Relaxed surfaces of TlKCs2F6 (Fm-3m)

Miller indices refer to the conventional cell with roughly a = 9.3 Å. A slab's termination, or an adsorbate's site, needn't be the most stable one. Unless it was free, the lattice is the bulk crystal's, which may come from another functional.

A (100) slab (12 Cs, 36 F, 6 K and 6 Tl atoms), relaxed in r2SCAN+rVV10 with the first 28 atoms held:
60
Lattice="9.3153 0 0 0 9.3153 0 0 0 30.3529" pbc="T T F"
F 0 0 12.679
F 4.658 4.658 12.679
Cs 2.329 2.329 12.848
Cs 6.986 2.329 12.848
Cs 2.329 6.986 12.848
Cs 6.986 6.986 12.848
F 4.658 0 13.017
F 0 4.658 13.017
K 0 0 15.176
F 2.498 0 15.176
Tl 4.658 0 15.176
F 6.818 0 15.176
F 4.658 2.16 15.176
F 0 2.498 15.176
Tl 0 4.658 15.176
F 2.16 4.658 15.176
K 4.658 4.658 15.176
F 7.155 4.658 15.176
F 0 6.818 15.176
F 4.658 7.155 15.176
F 4.658 0 17.336
F 0 4.658 17.336
Cs 2.329 2.329 17.505
Cs 6.986 2.329 17.505
Cs 2.329 6.986 17.505
Cs 6.986 6.986 17.505
F 0 0 17.674
F 4.658 4.658 17.674
F 8.827 0 8.392
F 5.146 4.658 8.392
Cs 6.986 2.329 8.587
Cs 6.986 6.986 8.587
K 4.489 0 10.545
Tl 9.249 0 10.507
K 0.169 4.658 10.545
Tl 4.724 4.658 10.507
F 7.03 0 10.575
F 9.111 2.176 10.567
F 4.862 2.481 10.567
F 6.943 4.658 10.575
F 4.862 6.834 10.567
F 9.111 7.139 10.567
F 2.056 0 10.686
F 2.602 4.658 10.686
F 2.056 0 19.667
F 2.602 4.658 19.667
K 4.489 0 19.808
F 7.03 0 19.778
Tl 9.249 0 19.845
F 9.111 2.176 19.786
F 4.862 2.481 19.786
K 0.169 4.658 19.808
Tl 4.724 4.658 19.845
F 6.943 4.658 19.778
F 4.862 6.834 19.786
F 9.111 7.139 19.786
Cs 6.986 2.329 21.766
Cs 6.986 6.986 21.766
F 8.827 0 21.961
F 5.146 4.658 21.961

A (100) slab (6 Cs, 18 F, 3 K and 3 Tl atoms), relaxed in r2SCAN+rVV10 with the first 10 atoms held:
30
Lattice="6.5869 0 0 0 6.5869 0 0 0 28.193" pbc="T T F"
F 3.293 3.293 12.848
Cs 3.293 0 13.017
Cs 0 3.293 13.017
F 0 0 13.185
Tl 0 0 15.345
F 1.527 1.527 15.345
F 5.06 1.527 15.345
K 3.293 3.293 15.345
F 1.527 5.06 15.345
F 5.06 5.06 15.345
F 0 0 8.152
Cs 3.293 0 8.549
Cs 0 3.293 8.549
F 3.293 3.293 8.521
K 0 0 10.624
F 1.766 1.766 10.712
F 4.82 1.766 10.712
Tl 3.293 3.293 10.688
F 1.766 4.82 10.712
F 4.82 4.82 10.712
F 0 0 17.539
Cs 3.293 0 17.668
Cs 0 3.293 17.668
F 3.293 3.293 17.761
Tl 3.293 3.293 19.898
F 1.8 1.8 19.965
F 4.786 1.8 19.965
F 1.8 4.786 19.965
F 4.786 4.786 19.965
K 0 0 20.161

A (110) slab (8 Cs, 24 F, 4 K and 4 Tl atoms), relaxed in r2SCAN+rVV10 with the first 16 atoms held:
40
Lattice="6.5869 0 0 0 9.3153 0 0 0 29.3149" pbc="T T F"
K 3.293 0 13.011
Cs 0 2.329 13.011
F 3.293 2.498 13.011
Tl 3.293 4.658 13.011
F 3.293 6.818 13.011
Cs 0 6.986 13.011
F 1.766 4.658 14.538
F 4.821 4.658 14.538
F 1.527 0 14.777
F 5.06 0 14.777
Tl 0 0 16.304
F 0 2.16 16.304
Cs 3.293 2.329 16.304
K 0 4.658 16.304
Cs 3.293 6.986 16.304
F 0 7.155 16.304
F 1.737 0 8.49
F 4.85 0 8.49
Tl 0 0 9.692
K 0 4.658 9.684
Cs 3.293 2.059 9.911
F 0 2.198 9.883
F 0 7.117 9.883
Cs 3.293 7.256 9.911
F 1.46 0 11.343
F 5.127 0 11.343
F 1.798 4.658 11.419
F 4.789 4.658 11.419
F 1.496 0 17.896
F 5.091 0 17.896
F 1.833 4.658 17.972
F 4.754 4.658 17.972
F 3.293 2.46 19.432
Cs 0 2.599 19.404
Cs 0 6.717 19.404
F 3.293 6.856 19.432
K 3.293 0 19.631
Tl 3.293 4.658 19.623
F 1.556 4.658 20.825
F 5.031 4.658 20.825

A (111) slab (12 Cs, 36 F, 6 K and 6 Tl atoms), relaxed in r2SCAN+rVV10 with the first 22 atoms held:
60
Lattice="6.5869 0 0 0 11.4088 0 0 0 32.5145" pbc="T T F"
K 3.293 1.901 13.568
K 0 7.606 13.568
Cs 0 0 14.913
Cs 3.293 5.704 14.913
F 1.527 2.921 15.01
F 5.06 2.921 15.01
F 0 5.566 15.01
F 1.766 8.626 15.01
F 4.821 8.626 15.01
F 3.293 11.271 15.01
Tl 0 3.803 16.257
Tl 3.293 9.507 16.257
F 0 2.039 17.504
F 1.527 4.685 17.504
F 5.06 4.685 17.504
F 3.293 7.744 17.504
F 1.766 10.389 17.504
F 4.821 10.389 17.504
Cs 3.293 1.901 17.602
Cs 0 7.606 17.602
K 0 0 18.946
K 3.293 5.704 18.946
K 0 3.8 8.184
F 0 1.829 9.58
F 1.738 4.744 9.551
F 4.849 4.744 9.551
F 3.293 7.505 9.7
Cs 3.293 1.685 9.835
Cs 0 7.801 9.818
F 1.601 10.52 9.765
F 4.986 10.52 9.765
Tl 0 0.021 10.839
Tl 3.293 5.683 10.773
F 3.293 3.906 12.006
F 1.489 0.969 12.106
F 5.097 0.969 12.106
F 1.742 6.506 12.081
F 4.844 6.506 12.081
Cs 3.293 9.462 12.127
Cs 0 3.82 12.248
F 0 9.698 12.187
Cs 0 3.786 20.266
F 0 9.317 20.327
F 1.742 1.1 20.433
F 4.844 1.1 20.433
F 1.489 6.637 20.408
F 5.097 6.637 20.408
Cs 3.293 9.553 20.387
F 3.293 3.7 20.509
Tl 3.293 1.923 21.741
Tl 0 7.585 21.676
Cs 3.293 5.921 22.68
F 1.601 8.494 22.749
F 4.986 8.494 22.749
Cs 0 11.214 22.696
F 3.293 0.101 22.814
F 0 5.777 22.935
F 1.738 2.861 22.964
F 4.849 2.861 22.964
K 0 3.806 24.331

A (210) slab (10 Cs, 30 F, 5 K and 5 Tl atoms), relaxed in r2SCAN+rVV10 with the first 16 atoms held:
50
Lattice="9.3153 0 0 -4.6576 10.4148 0 0 0 26.7948" pbc="T T F"
F 4.658 5.132 11.466
F 0 1.932 12.28
F 4.658 2.234 12.431
Cs -2.329 7.29 12.356
Cs 2.329 7.29 12.356
F 4.658 9.449 13.246
K 0 4.166 13.397
F 2.498 4.166 13.397
Tl 4.658 4.166 13.397
F 6.818 4.166 13.397
F 0 9.298 13.548
Cs 2.329 1.041 14.439
Cs 6.986 1.041 14.439
F 4.658 6.098 14.363
F 0 6.4 14.514
F 4.658 3.2 15.329
Cs 2.156 9.854 8.488
F 0.254 4.201 8.63
F 2.144 6.57 8.846
F -2.066 6.064 9.16
K 4.703 6.274 9.195
F 5.036 1.535 9.252
Tl 0.073 6.163 9.279
F -0.17 0.987 9.44
F -0.006 8.214 9.772
Cs 2.436 2.765 10.233
Cs 7.103 3.09 10.424
F 4.459 8.423 10.378
K -0.056 10.395 11.219
F 0.085 5.611 11.349
Tl 4.639 10.384 11.315
F 2.456 10.373 11.44
F -2.527 10.401 11.491
F -2.131 8.346 15.304
F -0.085 2.721 15.445
F 2.202 8.374 15.355
Tl 0.019 8.362 15.48
K 4.713 8.351 15.576
Cs 2.212 5.242 16.371
F 0.199 10.323 16.416
Cs -2.436 5.567 16.562
F 0.006 0.118 17.023
F 0.17 7.345 17.355
Tl -0.073 2.169 17.516
F 4.279 6.797 17.543
K 4.612 2.058 17.6
F 2.066 2.268 17.634
F 7.171 1.762 17.949
F -0.254 4.131 18.164
Cs 2.501 8.893 18.307
